Relaxed crystal structures

EuPd2 (Fd-3m), relaxed in r2SCAN:
{"group": "Fd-3m", "origin": 2, "cell": {"a": 7.762}, "sites": [["Eu", "8a", 0.125, 0.125, 0.125], ["Pd", "16d", 0.5, 0.5, 0.5]]}

EuPd2Si2 (I4/mmm), relaxed in r2SCAN:
{"group": "I4/mmm", "cell": {"a": 4.236, "c": 9.921}, "sites": [["Eu", "2a", 0, 0, 0], ["Pd", "4d", 0, 0.5, 0.25], ["Si", "4e", 0, 0, 0.3782]]}

Eu2Pd6B (Fm-3m), relaxed in r2SCAN:
{"group": "Fm-3m", "cell": {"a": 8.438}, "sites": [["Eu", "8c", 0.25, 0.25, 0.25], ["Pd", "24e", 0.2552, 0, 0], ["B", "4a", 0, 0, 0]]}

EuPdSi (P213), relaxed in r2SCAN:
{"group": "P2_13", "cell": {"a": 6.425}, "sites": [["Eu", "4a", 0.124, 0.124, 0.124], ["Pd", "4a", 0.4135, 0.4135, 0.4135], ["Si", "4a", 0.8313, 0.8313, 0.8313]]}

EuPdPt (Cmcm), relaxed in r2SCAN:
{"group": "Cmcm", "cell": {"a": 5.469, "b": 9.478, "c": 9.02}, "sites": [["Eu", "8f", 0, 0.3344, 0.0664], ["Pd", "4a", 0, 0, 0], ["Pd", "4c", 0, 0.8323, 0.25], ["Pt", "8g", 0.2527, 0.0847, 0.25]]}

EuRhPd (P4122), relaxed in r2SCAN:
{"group": "P4_122", "cell": {"a": 5.431, "c": 7.639}, "sites": [["Eu", "4c", 0.2493, 0.2493, 0.375], ["Pd", "4a", 0, 0.2577, 0], ["Rh", "4b", 0.5, 0.264, 0]]}

Eu2Pd4Pt2B (Imm2), relaxed in r2SCAN:
{"group": "Imm2", "cell": {"a": 5.94, "b": 8.519, "c": 5.946}, "sites": [["Eu", "4d", 0, 0.2498, 0.5], ["Pd", "4d", 0, 0.2574, 0.0004], ["Pd", "4c", 0.2519, 0, 0.7484], ["Pt", "4c", 0.2587, 0, 0.2583], ["B", "2a", 0, 0, 0.0147]]}
